Relaxed surfaces of Lu2Se3 (R-3c)

Miller indices refer to the conventional cell with roughly a = 7.0 Å, c = 19.1 Å. A slab's termination, or an adsorbate's site, needn't be the most stable one. Unless it was free, the lattice is the bulk crystal's, which may come from another functional.

A (01-12) slab with S added as an adsorbate (8 Lu, 1 S and 12 Se atoms), relaxed in r2SCAN with the first 10 atoms held:
21
Lattice="7.0067 0 0 0 7.5367 0 0 0 23.5159" pbc="T T F"
Se 2.396 1.168 6.36
Se 1.108 4.936 6.36
Lu 0.207 2.468 7.18
Lu 3.297 6.236 7.18
Se 5.627 0.234 7.762
Se 4.883 4.002 7.762
Lu 3.524 1.83 8.815
Lu 6.986 5.599 8.815
Se 1.133 3.036 9.64
Se 2.37 6.805 9.64
Se 4.495 1.887 11.391
Se 5.954 5.528 11.403
Lu 6.911 2.816 12.16
Lu 3.666 6.899 12.164
Se 2.212 4.507 12.705
Se 1.437 0.753 13.265
Lu 6.958 5.989 13.926
Lu 3.614 2.396 14.044
Se 5.961 3.542 14.597
Se 4.79 7.449 14.602
S 2.262 4.603 14.948

A (01-12) slab with S added as an adsorbate (8 Lu, 1 S and 12 Se atoms), relaxed in r2SCAN with the first 10 atoms held:
21
Lattice="7.0067 0 0 0 7.5367 0 0 0 23.5159" pbc="T T F"
Se 2.396 1.168 6.36
Se 1.108 4.936 6.36
Lu 0.207 2.468 7.18
Lu 3.297 6.236 7.18
Se 5.627 0.234 7.762
Se 4.883 4.002 7.762
Lu 3.524 1.83 8.815
Lu 6.986 5.599 8.815
Se 1.133 3.036 9.64
Se 2.37 6.805 9.64
Se 4.692 1.731 11.38
Se 5.924 5.574 11.415
Lu 3.536 6.732 12.111
Lu 0.03 3.007 12.212
Se 1.452 0.786 13.129
Se 2.139 4.605 13.236
Lu 3.68 2.407 13.797
Lu 6.874 6.104 14.005
Se 5.906 3.575 14.642
Se 4.212 7.391 14.882
S 6.131 7.364 16.032

A (01-12) slab with S added as an adsorbate (8 Lu, 1 S and 12 Se atoms), relaxed in r2SCAN with the first 10 atoms held:
21
Lattice="7.0067 0 0 0 7.5367 0 0 0 23.5159" pbc="T T F"
Se 2.396 1.168 6.36
Se 1.108 4.936 6.36
Lu 0.207 2.468 7.18
Lu 3.297 6.236 7.18
Se 5.627 0.234 7.762
Se 4.883 4.002 7.762
Lu 3.524 1.83 8.815
Lu 6.986 5.599 8.815
Se 1.133 3.036 9.64
Se 2.37 6.805 9.64
Se 4.582 1.818 11.384
Se 5.778 5.429 11.496
Lu 0.051 2.869 12.09
Lu 3.438 6.84 12.269
Se 2.04 4.604 13.078
Se 1.309 0.8 13.366
Lu 3.739 2.521 13.902
Lu 6.655 5.881 14.007
Se 4.55 0.011 14.649
Se 6.44 2.978 14.855
S 4.834 4.481 15.327

A (01-12) slab (8 Lu and 12 Se atoms), relaxed in r2SCAN with the first 10 atoms held:
20
Lattice="7.0067 0 0 0 7.5367 0 0 0 23.5159" pbc="T T F"
Se 2.396 1.168 6.36
Se 1.108 4.936 6.36
Lu 0.207 2.468 7.18
Lu 3.297 6.236 7.18
Se 5.627 0.234 7.762
Se 4.883 4.002 7.762
Lu 3.524 1.83 8.815
Lu 6.986 5.599 8.815
Se 1.133 3.036 9.64
Se 2.37 6.805 9.64
Se 4.641 1.771 11.373
Se 5.872 5.53 11.376
Lu 0.026 2.973 12.196
Lu 3.488 6.747 12.197
Se 1.384 0.805 13.248
Se 2.126 4.572 13.234
Lu 3.715 2.342 13.833
Lu 6.803 6.107 13.83
Se 5.905 3.637 14.656
Se 4.619 7.412 14.652
